Relaxed crystal structures

Ba(N3)Cl (P21/m), relaxed in r2SCAN+rVV10:
{"group": "P2_1/m", "cell": {"a": 5.573, "b": 4.487, "c": 7.743, "beta": 101.77}, "sites": [["Ba", "2e", 0.1822, 0.25, 0.2619], ["N", "2e", 0.1393, 0.25, 0.8775], ["N", "2e", 0.348, 0.25, 0.8678], ["N", "2e", 0.5547, 0.25, 0.8602], ["Cl", "2e", 0.7359, 0.25, 0.4451]]}

Ba2ZrN2Cl2 (I4/mmm), relaxed in r2SCAN+rVV10:
{"group": "I4/mmm", "cell": {"a": 4.399, "c": 15.637}, "sites": [["Ba", "4e", 0, 0, 0.3876], ["Zr", "2a", 0, 0, 0], ["N", "4c", 0, 0.5, 0], ["Cl", "4e", 0, 0, 0.175]]}

BaCaNCl (R3m), relaxed in r2SCAN+rVV10:
{"group": "R3m", "cell": {"a": 3.813, "c": 21.495}, "sites": [["Ba", "3a", 0, 0, 0.2565], ["Ca", "3a", 0, 0, 0.7168], ["N", "3a", 0, 0, -0.0071], ["Cl", "3a", 0, 0, 0.4723]]}

BaCaNCl (R-3m), no spin, relaxed in r2SCAN+rVV10:
{"group": "R-3m", "cell": {"a": 3.818, "c": 42.883}, "sites": [["Ba", "6c", 0, 0, 0.3693], ["Ca", "6c", 0, 0, 0.139], ["N", "3a", 0, 0, 0], ["N", "3b", 0, 0, 0.5], ["Cl", "6c", 0, 0, 0.7594]]}

BaSr3N2Cl2 (R3m), relaxed in r2SCAN+rVV10:
{"group": "R3m", "cell": {"a": 3.912, "c": 42.969}, "sites": [["Ba", "3a", 0, 0, 0.368], ["Sr", "3a", 0, 0, 0.1403], ["Sr", "3a", 0, 0, 0.8688], ["Sr", "3a", 0, 0, 0.6352], ["N", "3a", 0, 0, -0.0002], ["N", "3a", 0, 0, 0.5051], ["Cl", "3a", 0, 0, 0.758], ["Cl", "3a", 0, 0, 0.2529]]}

BaSrNCl (R3m), relaxed in r2SCAN+rVV10:
{"group": "R3m", "cell": {"a": 3.956, "c": 21.99}, "sites": [["Ba", "3a", 0, 0, 0.2652], ["Sr", "3a", 0, 0, 0.7269], ["N", "3a", 0, 0, -0.0016], ["Cl", "3a", 0, 0, 0.4869]]}

Ba2BN2Cl (R-3m), relaxed in r2SCAN+rVV10:
{"group": "R-3m", "cell": {"a": 4.347, "c": 26.366}, "sites": [["Ba", "6c", 0, 0, 0.2496], ["B", "3a", 0, 0, 0], ["N", "6c", 0, 0, 0.0509], ["Cl", "3b", 0, 0, 0.5]]}

BaCaNCl (P21/m), no spin, relaxed in r2SCAN+rVV10:
{"group": "P2_1/m", "cell": {"a": 6.769, "b": 3.817, "c": 7.48, "beta": 108.53}, "sites": [["Ba", "2e", 0.5114, 0.25, 0.792], ["Ca", "2e", 0.979, 0.25, 0.1706], ["N", "2e", 0.2313, 0.25, 1.0002], ["Cl", "2e", 0.7945, 0.25, 0.5271]]}

BaSrNCl (P21/m), relaxed in r2SCAN+rVV10:
{"group": "P2_1/m", "cell": {"a": 6.927, "b": 3.958, "c": 7.616, "beta": 107.47}, "sites": [["Ba", "2e", 0.5177, 0.25, 0.7987], ["Sr", "2e", 0.9779, 0.25, 0.1854], ["N", "2e", 0.2432, 0.25, 0.0009], ["Cl", "2e", 0.7795, 0.25, 0.5121]]}

Ba2Be3N3Cl (P321), relaxed in r2SCAN+rVV10:
{"group": "P321", "cell": {"a": 4.937, "c": 8.174}, "sites": [["Ba", "2d", "1/3", "2/3", 0.2674], ["Be", "3e", 0.3188, 0, 0], ["N", "3e", 0.659, 0, 0], ["Cl", "1b", 0, 0, 0.5]]}

BaICl (Pnma), relaxed in r2SCAN+rVV10:
{"group": "Pnma", "cell": {"a": 8.537, "b": 4.984, "c": 9.67}, "sites": [["Ba", "4c", 0.2815, 0.25, 0.12], ["Cl", "4c", 0.1451, 0.25, 0.4327], ["I", "4c", 0.0237, 0.25, 0.8284]]}

BaSrNCl (P21/m), relaxed in PBEsol:
{"group": "P2_1/m", "cell": {"a": 6.877, "b": 3.932, "c": 7.589, "beta": 107.47}, "sites": [["Ba", "2e", 0.5177, 0.25, 0.7987], ["Sr", "2e", 0.9781, 0.25, 0.1855], ["N", "2e", 0.2442, 0.25, 0.0018], ["Cl", "2e", 0.779, 0.25, 0.5125]]}
